Relaxed structures from a DFT study of one Ir atom on free-standing monolayer h-BN with a four-atom hole (one N and its three neighbours) whose 6 rim atoms each carry one H

They can include metastable forms and reference structures, such as a clean host or a free molecule. Learned potentials proposed many of the starting structures, and made any amorphous part.

A slab (B33H6IrN35, net moment 3 μB), relaxed in r2SCAN+rVV10:
75
Lattice="14.9964 0 0 -7.4982 12.9873 0 0 0 14" pbc="T T F"
H 1.266 1.339 5.25
H 13.718 1.266 5.589
N 1.256 2.298 5.555
N -1.258 2.252 5.796
B -0.003 2.944 5.776
B 2.512 2.913 5.887
N 0.002 4.358 6.049
N 3.747 2.166 6.06
N 2.51 4.346 6.069
B 1.257 5.065 6.103
B 6.26 0.719 6.224
N 6.256 2.164 6.228
B 5.002 2.885 6.165
B 12.502 2.886 6.16
N 5.008 4.33 6.229
B -1.248 5.057 6.198
B 3.757 5.053 6.213
N 1.255 6.499 6.22
N -2.483 12.985 6.248
B 3.768 0.73 6.266
B 8.756 0.716 6.334
B 7.507 2.882 6.317
N -2.495 4.329 6.259
N -1.248 6.495 6.287
N 3.755 6.491 6.326
B 0.003 7.215 6.266
B 2.503 7.212 6.304
N 0.002 8.655 6.296
B -1.245 9.375 6.331
B 1.251 9.374 6.327
N -1.237 10.817 6.296
N 1.25 10.816 6.327
B 0.008 11.54 6.279
N 0.01 12.984 6.253
N 11.275 2.146 6.399
N 8.76 2.159 6.355
B 10.017 2.873 6.384
N 7.505 4.324 6.384
N 10.007 4.32 6.401
B 6.254 5.045 6.376
B 11.256 5.043 6.387
B -2.494 7.209 6.39
N 2.498 8.65 6.375
N -2.493 8.65 6.406
H 7.956 11.263 6.436
B -2.478 11.541 6.351
B 8.755 5.042 6.454
N -3.743 6.485 6.459
N 6.251 6.485 6.521
B 4.998 7.204 6.488
B -3.733 9.371 6.525
N -3.707 10.808 6.51
B 2.49 11.535 6.461
N -4.921 12.974 6.532
N 2.497 12.978 6.45
B 11.237 0.711 6.629
N 8.751 6.486 6.574
B 10.007 7.2 6.572
N -4.988 8.643 6.648
N 4.985 8.637 6.639
B 3.735 9.362 6.55
N 3.717 10.8 6.627
B 7.496 7.205 6.657
B -4.917 11.555 6.734
H 1.755 0.497 6.81
B 8.758 9.332 6.82
N -6.198 10.811 6.78
N 7.487 8.647 6.861
B 6.202 9.343 6.96
B 4.907 11.501 7.028
N 4.88 12.935 7.055
N 6.074 10.726 7.327
H 13.201 0.444 7.359
H 6.821 11.149 7.875
Ir -5.941 11.152 8.75

A slab (B33H6IrN35, net moment 3 μB), relaxed in r2SCAN+rVV10:
75
Lattice="14.9964 0 0 -7.4982 12.9873 0 0 0 14" pbc="T T F"
H 1.309 1.404 5.581
N 1.295 2.357 5.905
H 13.696 1.238 6.18
B 0.065 2.925 6.374
B 2.532 2.932 6.365
N -1.23 2.208 6.469
N 3.753 2.171 6.56
B 3.759 0.728 6.732
B 5.006 2.887 6.725
N 0.007 4.347 6.687
N 2.515 4.349 6.657
B 1.266 5.066 6.732
N 5.01 0 6.76
B 6.258 0.72 6.804
N 6.256 2.165 6.817
N 5.009 4.331 6.813
B -1.258 5.058 6.815
B 3.761 5.055 6.816
H 7.947 11.296 6.846
B 7.508 2.882 6.93
N -2.501 4.338 6.876
N -1.248 6.494 6.873
N 1.253 6.496 6.86
B -2.5 7.212 6.939
B 0.001 7.215 6.883
B 2.502 7.21 6.948
N -2.497 8.652 6.936
N -0.001 8.654 6.917
B -1.25 9.377 6.908
N -3.726 10.811 6.913
N -1.243 10.819 6.879
B -4.969 11.533 6.94
B -2.488 11.543 6.851
B 0.003 11.541 6.912
N -4.941 12.96 6.916
N 0.005 12.984 6.888
B 8.75 0.715 7.002
N 8.758 2.158 7.005
B 12.525 2.885 7.007
N 7.505 4.325 6.977
N 10.006 4.32 7.018
B 6.256 5.048 6.96
B 8.755 5.046 7.031
B 11.25 5.049 6.971
N -3.748 6.492 6.993
N 3.752 6.49 6.956
N 2.492 8.646 7.033
B -3.745 9.373 6.974
B 1.246 9.373 6.98
N -6.188 10.796 6.986
N 1.244 10.814 6.996
H 1.707 0.47 7.135
N 11.271 2.143 7.138
B 10.018 2.872 7.053
N 6.251 6.488 7.092
N 8.749 6.492 7.091
B 4.998 7.205 7.091
B 10 7.212 7.069
N -4.996 8.654 7.084
B 8.747 9.375 7.139
B 2.483 11.531 7.147
B 7.498 7.217 7.169
N 4.983 8.636 7.248
B 3.732 9.357 7.2
N 2.488 12.975 7.15
B 11.228 0.707 7.339
N 7.491 8.663 7.31
N 3.71 10.792 7.301
B 6.219 9.345 7.496
B 4.915 11.488 7.664
N 4.881 12.917 7.709
N 6.101 10.719 7.902
H 13.218 0.417 8.022
H 6.905 11.182 8.294
Ir -0.73 2.426 8.419

A slab (B33H6IrN35, net moment 3 μB), relaxed in r2SCAN+rVV10:
75
Lattice="14.9964 0 0 -7.4982 12.9873 0 0 0 14" pbc="T T F"
H 1.845 0.421 5.75
H 7.981 11.163 5.897
N -6.153 10.679 6.091
N -4.917 12.917 6.244
B -4.982 11.451 6.389
B 8.756 9.34 6.592
B 3.767 0.717 6.72
H 13.75 1.27 6.692
N 3.743 2.173 6.727
N -3.725 10.798 6.689
B 2.5 2.911 6.795
B 4.995 2.891 6.821
N 2.5 4.354 6.798
B 3.752 5.067 6.831
N -4.991 8.644 6.809
B -3.74 9.361 6.811
B -2.482 11.542 6.777
N -2.474 12.983 6.76
B 6.258 0.725 6.879
N 6.248 2.169 6.894
N -1.256 2.259 6.874
N 1.222 2.266 6.862
B -0.018 2.959 6.875
N 4.998 4.337 6.853
N -0.008 4.387 6.905
B 1.252 5.081 6.869
B 6.248 5.057 6.923
N 1.253 6.517 6.907
N 3.752 6.508 6.877
N 6.25 6.502 6.936
B 2.503 7.231 6.915
B 5.001 7.227 6.932
B 7.497 7.228 6.921
N -2.494 8.66 6.929
N 7.498 8.677 6.868
B -1.246 9.384 6.927
N -1.242 10.824 6.89
N 7.504 0.005 6.974
B 7.496 2.89 6.996
N 7.496 4.333 6.982
B -1.262 5.079 6.992
B 8.745 5.053 7.015
N -3.751 6.501 7.04
N -1.254 6.515 6.989
N 8.745 6.497 6.952
B -2.503 7.223 6.994
B 0 7.23 6.951
B 9.997 7.214 6.952
N 0.002 8.669 6.96
N 2.5 8.667 6.983
N 5 8.665 7.026
B 1.251 9.388 6.994
N 1.247 10.828 7.041
B 0.003 11.55 6.969
B 8.747 0.726 7.096
H 1.147 1.289 7.128
N 8.746 2.169 7.106
B 12.485 2.902 7.091
N -2.506 4.348 7.092
N 9.995 4.332 7.1
B 11.241 5.06 7.095
B 3.748 9.382 7.075
B 6.253 9.385 7.116
N 9.986 0.001 7.224
B 9.999 2.886 7.167
N 3.731 10.814 7.222
B 2.49 11.545 7.171
N 11.252 2.161 7.274
B 11.224 0.716 7.435
N 6.191 10.774 7.482
B 4.959 11.508 7.518
H 7.051 11.255 7.712
N 4.881 12.916 7.778
H 13.195 0.395 8.138
Ir -5.194 12.776 8.25

A slab (B33H6IrN35, net moment 1 μB), relaxed in r2SCAN+rVV10:
75
Lattice="14.9964 0 0 -7.4982 12.9873 0 0 0 14" pbc="T T F"
H 1.229 1.474 5.253
N 1.226 2.37 5.709
H 13.684 1.318 5.76
N -1.289 2.294 6.009
B -0.036 2.991 6.005
B 2.483 2.951 6.11
N 3.717 2.191 6.265
B 3.738 0.751 6.413
B 4.973 2.906 6.436
B 12.474 2.91 6.423
N -0.026 4.383 6.369
N 2.48 4.368 6.386
H 7.889 11.256 6.355
N 4.981 0.018 6.488
B 6.231 0.738 6.528
N 6.224 2.181 6.52
N 4.976 4.347 6.534
B -1.276 5.078 6.536
B 1.228 5.088 6.45
B 3.728 5.073 6.545
N 8.762 10.783 6.53
N -4.977 12.975 6.505
N 7.478 0.015 6.611
H 1.66 0.492 6.634
B 7.478 2.898 6.619
N 12.475 4.349 6.564
N 1.226 6.518 6.615
N -3.75 10.818 6.632
B -5.004 11.537 6.584
B -2.51 11.561 6.602
B 8.728 0.733 6.678
N 8.732 2.176 6.665
N 11.251 2.164 6.669
B 9.99 2.89 6.674
N 7.475 4.34 6.672
N 9.979 4.336 6.686
B 6.225 5.063 6.674
B 8.726 5.059 6.727
B 11.227 5.061 6.687
N -1.274 6.513 6.66
N 3.724 6.508 6.691
B -2.523 7.225 6.724
B -0.025 7.234 6.665
B 2.474 7.231 6.701
N -2.521 8.666 6.724
N -0.027 8.674 6.711
B -3.769 9.375 6.72
B -1.274 9.394 6.701
N -1.27 10.838 6.658
N 1.221 10.836 6.746
B -0.021 11.56 6.667
N 9.971 0.011 6.799
N 6.222 6.501 6.811
N 8.721 6.502 6.808
N 11.225 6.501 6.758
B 4.97 7.223 6.817
B 9.975 7.218 6.804
N 2.468 8.668 6.791
N 9.975 8.658 6.792
B 1.222 9.394 6.751
B 8.716 9.367 6.807
B 2.466 11.555 6.846
B 11.221 0.731 6.916
B 7.469 7.226 6.881
B 3.71 9.382 6.925
N 4.96 8.657 6.963
N 7.464 8.672 6.998
N 3.698 10.822 6.992
B 6.198 9.37 7.177
B 4.915 11.529 7.301
N 4.884 12.963 7.297
H 13.218 0.481 7.546
N 6.103 10.76 7.531
H 6.915 11.21 7.937
Ir -5.389 11.649 8.747

A slab (B33H6IrN35, net moment 3 μB), relaxed in r2SCAN+rVV10:
75
Lattice="14.9964 0 0 -7.4982 12.9873 0 0 0 14" pbc="T T F"
H 8.362 10.809 5.314
H 1.979 0.358 5.873
N -6.01 10.548 6.063
B -4.938 11.411 6.633
N -4.98 12.884 6.598
B 8.791 9.323 6.85
B 3.721 0.704 7.021
H 13.766 1.301 6.993
N 3.705 2.15 7.117
N 7.502 8.693 7.114
N -3.73 10.787 7.121
N -1.279 2.285 7.214
N 1.197 2.282 7.193
B 2.463 2.915 7.182
B 4.963 2.884 7.24
N 2.487 4.365 7.25
N -2.536 12.986 7.229
H 1.116 1.277 7.327
N 6.217 2.17 7.334
B -0.035 2.977 7.258
N 4.978 4.336 7.265
B 3.736 5.078 7.268
B 6.231 5.061 7.315
N 3.749 6.526 7.316
N 6.242 6.513 7.292
B 5 7.246 7.315
B 7.493 7.235 7.253
N -4.994 8.65 7.257
B -3.739 9.364 7.295
B -2.514 11.536 7.275
B 6.216 0.727 7.357
B 7.473 2.894 7.429
N 7.477 4.338 7.388
N -0.019 4.404 7.388
B 1.241 5.094 7.361
B 8.73 5.06 7.438
N 1.25 6.534 7.437
N 8.734 6.505 7.355
B 2.5 7.248 7.404
B 9.987 7.222 7.424
N 5.019 8.697 7.396
B 6.282 9.408 7.42
N -1.262 10.837 7.449
N 7.47 0.015 7.476
B 12.474 2.913 7.504
B -1.27 5.092 7.513
B -0.005 7.243 7.516
N -2.501 8.668 7.498
N 0 8.684 7.531
N 2.508 8.689 7.473
B -1.255 9.395 7.501
B 1.25 9.404 7.522
B 3.759 9.407 7.502
B -0.014 11.559 7.5
Ir -6.856 11.975 7.522
B 8.722 0.735 7.57
N 8.722 2.178 7.555
B 9.982 2.895 7.607
N 9.977 4.341 7.551
N -2.518 4.36 7.579
B 11.229 5.069 7.589
N -1.26 6.528 7.564
N 11.231 6.511 7.572
B -2.511 7.233 7.562
N 1.243 10.844 7.554
N 3.757 10.841 7.637
B 2.493 11.563 7.636
N 9.971 0.016 7.69
N 11.237 2.173 7.693
N 6.288 10.833 7.848
B 11.217 0.733 7.864
B 4.989 11.551 7.903
N 4.89 12.941 8.18
H 13.241 0.428 8.443
H 6.949 11.017 8.686

A slab (B33H6IrN35, net moment 3 μB), relaxed in r2SCAN+rVV10:
75
Lattice="14.9964 0 0 -7.4982 12.9873 0 0 0 14" pbc="T T F"
H 8.601 10.72 5.229
H 1.213 1.414 5.399
N 1.255 2.358 5.75
H 13.796 1.286 5.875
N -1.245 2.292 6.031
B -0.001 2.992 6.014
B 2.505 2.94 6.137
N 3.739 2.181 6.323
N 0.003 4.397 6.326
N 8.682 10.813 6.252
B 12.524 2.906 6.408
N 2.51 4.37 6.368
B 1.258 5.094 6.398
N 5.003 0.014 6.48
B 3.747 0.739 6.455
B 6.261 0.732 6.522
N 6.255 2.175 6.544
B 4.997 2.897 6.467
N 5.007 4.342 6.546
N -2.494 4.353 6.525
B -1.248 5.086 6.475
B 3.757 5.072 6.521
N 1.253 6.526 6.528
N -3.758 10.823 6.495
B -4.998 11.546 6.464
B -2.5 11.559 6.517
Ir 6.875 11.89 6.451
N 7.515 0.012 6.577
B 8.775 0.724 6.648
B 7.512 2.889 6.633
N -1.253 6.525 6.57
N 3.757 6.511 6.631
B -2.503 7.233 6.627
B 0 7.241 6.562
B 2.504 7.233 6.614
N -2.511 8.676 6.598
N -0.005 8.681 6.596
B -3.761 9.386 6.582
B -1.254 9.398 6.581
B 1.25 9.394 6.649
N -1.251 10.84 6.561
B 0.009 11.556 6.592
N -4.959 12.947 6.573
H 1.642 0.402 6.724
N 11.299 2.147 6.658
N 8.772 2.167 6.661
B 10.033 2.877 6.668
N 7.508 4.332 6.698
N 10.013 4.328 6.683
B 6.255 5.057 6.692
B 8.759 5.05 6.738
B 11.257 5.061 6.65
N -3.751 6.509 6.696
N 2.496 8.667 6.696
N 9.973 8.675 6.701
B 8.708 9.368 6.73
N 1.256 10.836 6.66
N 10.031 0.001 6.751
N 6.254 6.499 6.831
N 8.749 6.501 6.819
B 5.002 7.226 6.782
B 9.994 7.222 6.762
B 2.515 11.539 6.788
B 11.287 0.71 6.85
B 7.498 7.223 6.921
N 4.993 8.656 6.93
B 3.737 9.373 6.871
N 3.732 10.803 6.972
N 7.498 8.683 7.074
B 6.209 9.359 7.295
N 4.998 12.933 7.277
B 4.963 11.462 7.381
H 13.141 0.481 7.85
N 6.019 10.62 8.029
H 6.631 10.923 8.771

A slab (B33H6IrN35, net moment 3 μB), relaxed in r2SCAN+rVV10:
75
Lattice="14.9964 0 0 -7.4982 12.9873 0 0 0 14" pbc="T T F"
H 13.566 1.459 5.314
H 1.248 1.295 5.588
N 1.264 2.275 5.834
B 0.01 2.889 6.097
B 2.523 2.904 6.147
N 13.735 2.123 6.152
N 3.759 2.168 6.332
N 0.011 4.313 6.35
N 2.525 4.344 6.302
B 1.268 5.047 6.349
N 7.518 0.005 6.446
B 6.271 0.729 6.438
B 5.012 2.895 6.409
N 5.021 4.345 6.445
B 3.772 5.067 6.42
N 1.271 6.489 6.426
N 5.033 0.001 6.459
B 3.782 0.728 6.536
N 6.266 2.176 6.469
B -1.233 5.028 6.486
N -1.229 6.471 6.517
N 3.775 6.512 6.505
B 0.019 7.203 6.465
B 2.518 7.221 6.48
N 0.021 8.646 6.464
N 2.517 8.663 6.533
B -1.225 9.37 6.496
B 1.264 9.377 6.491
N -1.217 10.814 6.459
N 1.257 10.82 6.502
B -2.455 11.542 6.525
B 0.018 11.546 6.452
Ir 6.302 12.935 6.482
B 8.756 0.727 6.586
B 12.504 2.842 6.577
B 7.513 2.897 6.573
N -2.477 4.291 6.596
N 7.515 4.343 6.615
B 6.267 5.069 6.568
B -2.473 7.198 6.597
B 5.019 7.241 6.629
N -2.466 8.638 6.578
N 9.986 0 6.744
N 8.763 2.172 6.655
B 10.016 2.881 6.75
N 10.017 4.325 6.709
B 11.272 5.034 6.683
B 8.765 5.061 6.686
N -3.722 6.477 6.685
N 6.268 6.519 6.658
N 8.763 6.509 6.737
B 10.026 7.212 6.74
B -3.708 9.366 6.668
B 3.748 9.398 6.71
N -3.675 10.803 6.657
H 8.048 11.384 6.719
B 2.479 11.544 6.701
B 7.513 7.247 6.759
N -4.963 8.651 6.772
N 5.015 8.692 6.757
B 8.791 9.397 6.844
B -4.902 11.53 6.793
N -4.88 12.954 6.838
N 11.274 2.144 6.886
N 7.506 8.704 6.889
N -6.12 10.81 6.855
N 3.707 10.824 6.869
B 6.246 9.412 6.976
H 1.742 0.417 7.055
B 11.175 0.713 7.151
N 6.145 10.856 7.404
B 4.851 11.557 7.363
N 4.638 12.916 7.938
H 6.806 11.085 8.139
H 12.676 0.337 8.686

A slab (B33H6IrN35, net moment 3 μB), relaxed in r2SCAN+rVV10:
75
Lattice="14.9964 0 0 -7.4982 12.9873 0 0 0 14" pbc="T T F"
H 1.235 1.348 5.305
N 1.269 2.313 5.595
H 13.809 1.261 5.715
N -1.234 2.273 5.825
B 0.013 2.967 5.802
B 2.518 2.92 5.939
N 3.757 2.175 6.131
N 0.013 4.384 6.052
N 2.521 4.357 6.115
B 1.268 5.081 6.118
N 5.025 0.009 6.245
B 5.012 2.892 6.236
B 12.531 2.898 6.166
N -2.487 4.347 6.246
B -1.241 5.077 6.182
N 1.263 6.516 6.222
B 0.008 7.231 6.243
N 7.53 0.005 6.277
B 3.775 0.739 6.303
B 6.277 0.728 6.255
N 6.27 2.17 6.293
N 5.019 4.336 6.303
B 3.767 5.061 6.266
N -1.246 6.517 6.255
B -2.497 7.228 6.334
B 2.513 7.22 6.324
N -2.503 8.67 6.322
N 0.005 8.671 6.268
B -1.246 9.39 6.273
B 1.259 9.383 6.329
N -3.733 10.823 6.326
N -1.234 10.832 6.254
N 1.267 10.825 6.339
B 0.021 11.549 6.277
B -2.481 11.553 6.269
B 8.783 0.719 6.36
N 11.304 2.142 6.412
N 8.782 2.162 6.391
B 7.523 2.886 6.376
B 10.039 2.876 6.407
N 10.021 4.325 6.423
B 11.264 5.06 6.375
N -3.746 6.507 6.419
N 3.765 6.5 6.367
N 2.505 8.656 6.398
B -3.754 9.385 6.388
Ir 6.85 11.928 6.353
N 7.519 4.328 6.456
B 6.266 5.051 6.456
B 8.767 5.05 6.497
B 10.001 7.223 6.537
N 9.981 8.674 6.549
B 2.517 11.53 6.495
B -4.956 11.552 6.49
N 2.538 12.98 6.468
B 11.279 0.708 6.604
N 6.261 6.49 6.616
N 8.756 6.498 6.608
B 5.008 7.209 6.556
B 3.74 9.357 6.617
N -4.908 12.964 6.563
B 7.504 7.217 6.747
N 4.992 8.638 6.732
N -6.234 10.85 6.664
N 3.729 10.789 6.711
H 1.719 0.449 6.762
B 8.73 9.382 6.75
N 7.495 8.659 7.001
N 4.972 12.925 7.084
B 6.192 9.315 7.175
B 4.926 11.446 7.191
H 8.248 11.369 7.457
H 13.061 0.473 7.711
N 5.953 10.595 7.877
H 6.471 10.873 8.695

A slab (B33H6IrN35, net moment 3 μB), relaxed in r2SCAN+rVV10:
75
Lattice="14.9964 0 0 -7.4982 12.9873 0 0 0 14" pbc="T T F"
H 1.252 1.307 5.741
Ir 6.513 11.153 5.689
N 1.256 2.272 6.027
H 13.739 1.234 6.079
B -0.001 2.926 6.231
N -1.253 2.228 6.27
B 2.513 2.901 6.33
N 3.751 2.161 6.502
N 0.009 4.349 6.459
N 2.515 4.339 6.476
B 1.263 5.059 6.493
N 7.512 0.002 6.576
B 6.266 0.725 6.575
N 6.259 2.169 6.602
B 5.005 2.888 6.565
B 12.505 2.879 6.592
N 5.012 4.332 6.611
B -1.24 5.052 6.581
B 3.762 5.054 6.594
N -1.236 6.493 6.635
N 1.265 6.498 6.572
B 0.014 7.213 6.602
B 2.513 7.215 6.643
N 0.015 8.655 6.609
B -1.231 9.375 6.64
B 1.262 9.378 6.638
N -1.223 10.817 6.605
N 1.258 10.821 6.635
B 0.017 11.545 6.591
N -2.473 12.985 6.609
B 3.782 0.726 6.703
B 8.753 0.726 6.68
N 8.758 2.168 6.719
B 7.509 2.891 6.681
N -2.488 4.326 6.651
N 7.51 4.332 6.742
B 11.263 5.046 6.749
B 6.261 5.055 6.73
N 3.762 6.493 6.679
B -2.482 7.208 6.721
N -2.476 8.648 6.72
N 2.509 8.657 6.691
B -2.461 11.541 6.672
N 9.986 0.001 6.811
N 11.266 2.158 6.826
B 10.014 2.884 6.765
N 10.011 4.328 6.762
B 8.761 5.051 6.803
N -3.731 6.488 6.795
N 6.262 6.496 6.848
B 5.007 7.213 6.807
B -3.717 9.365 6.834
B 3.75 9.374 6.84
N -3.687 10.804 6.814
B 2.49 11.547 6.784
N 8.764 6.492 6.908
B 10.018 7.207 6.897
N 4.994 8.647 6.909
N 3.723 10.819 6.93
B 7.513 7.216 6.979
N -4.969 8.648 6.966
B -4.9 11.529 7.014
N -4.882 12.952 7.029
B 11.204 0.733 7.08
B 6.245 9.367 7.085
B 8.781 9.362 7.117
N 7.518 8.652 7.166
N -6.114 10.798 7.185
H 8.072 11.4 7.221
H 1.772 0.459 7.267
B 4.9 11.567 7.317
N 6.102 10.765 7.631
N 4.8 12.969 7.613
H 13.137 0.484 7.854
H 6.769 11.114 8.311

A slab (B33H6IrN35, net moment 3 μB), relaxed in r2SCAN+rVV10:
75
Lattice="14.9964 0 0 -7.4982 12.9873 0 0 0 14" pbc="T T F"
H 1.345 1.672 5.229
N 1.312 2.384 5.944
H 13.729 1.286 6.249
B 0.056 2.972 6.454
B 2.561 2.951 6.497
N -1.159 2.197 6.682
N 3.767 2.178 6.704
N 0.038 4.362 6.805
N 2.537 4.36 6.787
B 5.023 2.892 6.884
B 1.287 5.082 6.857
N 4.992 0.017 7.047
B 3.73 0.746 6.989
B 6.255 0.726 7.04
N 6.271 2.17 7.005
B 12.551 2.866 7.048
N 5.031 4.336 6.964
B -1.214 5.054 7.016
B 3.785 5.064 6.967
N 1.272 6.506 7.024
N 7.507 0.003 7.116
B 7.529 2.883 7.105
N -2.452 4.307 7.1
N 7.531 4.326 7.145
B 6.279 5.051 7.125
N -1.227 6.491 7.114
N 3.772 6.495 7.116
B 0.018 7.221 7.097
B 2.521 7.218 7.12
H 7.975 11.321 7.072
B 8.765 0.714 7.189
N 11.318 2.136 7.243
N 8.784 2.159 7.174
B 10.048 2.867 7.208
N 10.039 4.313 7.204
B 8.781 5.044 7.218
B 11.286 5.036 7.201
N -3.719 6.479 7.25
B -2.478 7.214 7.203
N -2.486 8.658 7.218
N 0.008 8.66 7.153
N 2.505 8.65 7.224
B -1.242 9.385 7.181
B 1.257 9.378 7.197
N -6.174 10.791 7.193
N -3.731 10.834 7.244
N -1.244 10.83 7.164
N 1.25 10.819 7.215
B 0.006 11.546 7.159
B -4.984 11.565 7.249
B -2.493 11.558 7.163
N 2.488 0.037 7.26
N 6.272 6.488 7.265
N 8.773 6.487 7.295
B 5.018 7.21 7.263
B 10.025 7.208 7.307
N -4.977 8.649 7.333
B -3.737 9.386 7.265
B 2.496 11.531 7.339
N 2.507 12.977 7.318
B 7.518 7.218 7.36
N 4.999 8.637 7.428
B 3.747 9.359 7.387
B 8.763 9.375 7.353
B 11.262 0.692 7.475
N 7.507 8.659 7.503
N 3.721 10.792 7.487
Ir 0.833 1.011 7.601
B 6.235 9.349 7.683
B 4.932 11.486 7.836
N 4.906 12.917 7.863
H 13.273 0.387 8.102
N 6.112 10.718 8.085
H 6.912 11.216 8.445
H 0.389 0.028 8.771

A slab (B33H6IrN35, net moment 3 μB), relaxed in r2SCAN+rVV10:
75
Lattice="14.9964 0 0 -7.4982 12.9873 0 0 0 14" pbc="T T F"
H 2.342 0.175 5.291
N -4.657 12.849 6.108
H 8.054 11.078 6.271
H 1.02 1.455 6.549
B 3.832 0.706 6.811
B -4.878 11.531 6.789
N -6.181 10.832 6.896
N 3.748 2.162 6.989
N 5.019 0.006 7.25
B 2.505 2.87 7.243
B 4.993 2.891 7.242
H 13.746 1.264 7.259
N 1.218 2.164 7.34
N -3.709 10.822 7.264
B 6.248 0.733 7.431
N 6.244 2.179 7.375
N 2.493 4.308 7.439
N 4.99 4.335 7.377
B 3.74 5.05 7.445
B 8.744 9.415 7.374
B -2.476 11.548 7.359
N -1.276 2.255 7.458
B -0.028 2.918 7.52
B 7.488 2.902 7.54
N 7.488 4.348 7.538
B 6.239 5.068 7.489
N -5.012 8.696 7.513
B -3.745 9.403 7.483
N 7.484 0.012 7.618
B 1.247 5.045 7.601
B 8.734 5.073 7.621
N 3.736 6.492 7.554
N 6.24 6.517 7.555
N 8.733 6.526 7.597
B 2.486 7.212 7.639
B 4.982 7.227 7.597
B 9.982 7.247 7.628
B 7.486 7.257 7.573
N -2.511 8.672 7.64
N 7.49 8.72 7.563
B -1.258 9.387 7.647
N -1.251 10.829 7.577
Ir -6.255 12.952 7.639
B 8.728 0.733 7.727
N 8.73 2.18 7.698
B 12.469 2.901 7.713
N -0.008 4.344 7.675
N 9.98 4.346 7.712
B -1.267 5.062 7.732
B 11.227 5.073 7.75
N -1.266 6.504 7.737
N 1.241 6.486 7.658
N 11.227 6.52 7.718
B -2.514 7.232 7.711
B -0.011 7.214 7.708
N -0.014 8.657 7.706
N 2.477 8.651 7.713
N 4.977 8.662 7.722
B 1.232 9.38 7.728
B -0.012 11.554 7.654
B 9.984 2.896 7.772
N 12.476 4.349 7.765
B 3.721 9.376 7.787
B 6.221 9.405 7.807
N 1.224 10.824 7.753
N 9.961 0.005 7.878
N 11.232 2.167 7.882
N 3.694 10.807 7.923
B 2.463 11.545 7.862
B 11.205 0.721 8.064
N 6.146 10.783 8.151
B 4.921 11.514 8.182
H 6.998 11.328 8.267
N 4.857 12.926 8.407
H 13.205 0.39 8.709

A slab (B33H6IrN35, net moment 3 μB), relaxed in r2SCAN+rVV10:
75
Lattice="14.9964 0 0 -7.4982 12.9873 0 0 0 14" pbc="T T F"
H 1.284 1.399 5.745
H 13.656 1.337 5.91
N -1.329 2.324 6.111
N 1.228 2.277 6.249
B -0.073 2.951 6.411
B 12.466 2.915 6.618
N 3.752 2.156 6.736
B 2.503 2.906 6.733
N -0.01 4.364 6.721
H 7.976 11.27 6.695
B 3.77 0.711 6.806
B 5 2.881 6.836
N -2.508 4.344 6.844
N 2.508 4.355 6.781
B -1.261 5.069 6.848
B 1.256 5.068 6.807
N -2.478 12.976 6.822
B 6.263 0.717 6.855
N 6.254 2.161 6.872
N 11.263 2.156 6.891
B 7.503 2.883 6.944
B 10.007 2.88 6.946
N 5.002 4.327 6.912
B 3.756 5.058 6.901
N 1.254 6.5 6.927
N -6.17 10.769 6.884
N -3.704 10.787 6.934
N -1.229 10.814 6.946
B -4.945 11.491 6.889
B -2.473 11.531 6.9
B 0.014 11.541 6.949
N -4.926 12.912 6.864
N 0.013 12.983 6.906
B 8.758 0.718 6.957
N 8.755 2.162 6.959
N 7.5 4.326 7.003
N 9.999 4.325 6.98
B 6.25 5.048 7.016
B 8.748 5.048 7.04
B 11.245 5.052 6.986
N -1.246 6.498 6.973
N 3.755 6.497 7
B -2.494 7.209 7.037
B 0.005 7.217 6.97
B 2.506 7.216 7.002
N -2.483 8.645 7.032
N 0.009 8.655 7.003
B -3.731 9.355 7.027
B -1.238 9.373 6.994
B 1.257 9.378 7.032
N 1.257 10.819 7.018
H 1.683 0.347 7.112
B 11.253 0.724 7.138
N -3.745 6.489 7.079
N 6.251 6.49 7.127
N 8.748 6.49 7.126
B 5.001 7.213 7.119
B 10.002 7.206 7.127
N -4.986 8.643 7.122
N 2.502 8.654 7.075
B 8.755 9.362 7.111
B 2.5 11.543 7.103
N 2.506 12.986 7.051
B 7.498 7.217 7.188
N 4.993 8.649 7.247
B 3.745 9.372 7.198
N 3.732 10.813 7.247
N 7.497 8.665 7.292
B 6.232 9.364 7.453
B 4.949 11.529 7.536
N 4.928 12.964 7.5
H 13.274 0.481 7.727
N 6.13 10.759 7.793
H 6.944 11.233 8.147
Ir 0.974 2.09 8.255

A slab (B33H6IrN35, net moment 3 μB), relaxed in r2SCAN+rVV10:
75
Lattice="14.9964 0 0 -7.4982 12.9873 0 0 0 14" pbc="T T F"
H 1.432 1.46 5.315
H 13.747 1.305 5.561
N -1.264 2.281 5.82
B -0.011 2.891 6.095
B 12.472 2.907 6.136
N 1.261 2.125 6.152
N 11.235 2.17 6.315
N 12.47 4.345 6.303
N 7.476 0.005 6.447
N 9.962 0.002 6.444
B 8.723 0.729 6.43
B 9.983 2.896 6.399
N -0.012 4.314 6.359
N 9.973 4.345 6.444
B -1.269 5.048 6.357
B 11.222 5.068 6.423
N -1.272 6.489 6.439
B 11.213 0.729 6.513
N 8.728 2.177 6.462
B 1.231 5.028 6.498
N 1.227 6.471 6.531
N 11.22 6.513 6.515
B -2.52 7.221 6.493
B -0.021 7.203 6.479
N -0.023 8.646 6.477
N -2.518 8.663 6.548
B -1.266 9.377 6.505
B 1.223 9.371 6.503
N -1.259 10.82 6.513
N 1.215 10.815 6.461
B -0.02 11.546 6.457
B 2.453 11.542 6.515
Ir -6.302 12.937 6.48
B 6.238 0.728 6.591
B 2.491 2.842 6.582
B 7.482 2.898 6.573
N 2.475 4.292 6.606
N 7.48 4.344 6.618
B 8.728 5.07 6.571
B 2.471 7.198 6.609
B 9.976 7.242 6.638
N 2.464 8.639 6.585
N 3.674 10.803 6.644
N 6.232 2.172 6.658
N 4.978 4.326 6.717
B 3.722 5.034 6.693
B 6.23 5.061 6.693
N 3.72 6.478 6.696
N 6.232 6.509 6.744
N 8.727 6.519 6.665
B 4.968 7.213 6.747
B -3.75 9.398 6.723
B 3.706 9.366 6.666
H 6.949 11.383 6.699
B -2.481 11.544 6.713
N 5.009 0 6.753
B 4.978 2.881 6.755
B 7.482 7.247 6.765
N -5.017 8.692 6.767
N 4.961 8.651 6.773
B 6.204 9.397 6.839
N 6.12 10.81 6.836
B 4.902 11.531 6.77
N 4.881 12.954 6.806
N 3.72 2.145 6.891
N 7.489 8.704 6.891
N -3.709 10.825 6.881
H 13.256 0.418 7.02
B 8.749 9.413 6.981
B 3.819 0.714 7.157
N -6.149 10.858 7.405
B -4.854 11.559 7.369
N -4.643 12.918 7.942
H 8.181 11.092 8.133
H 2.311 0.342 8.685
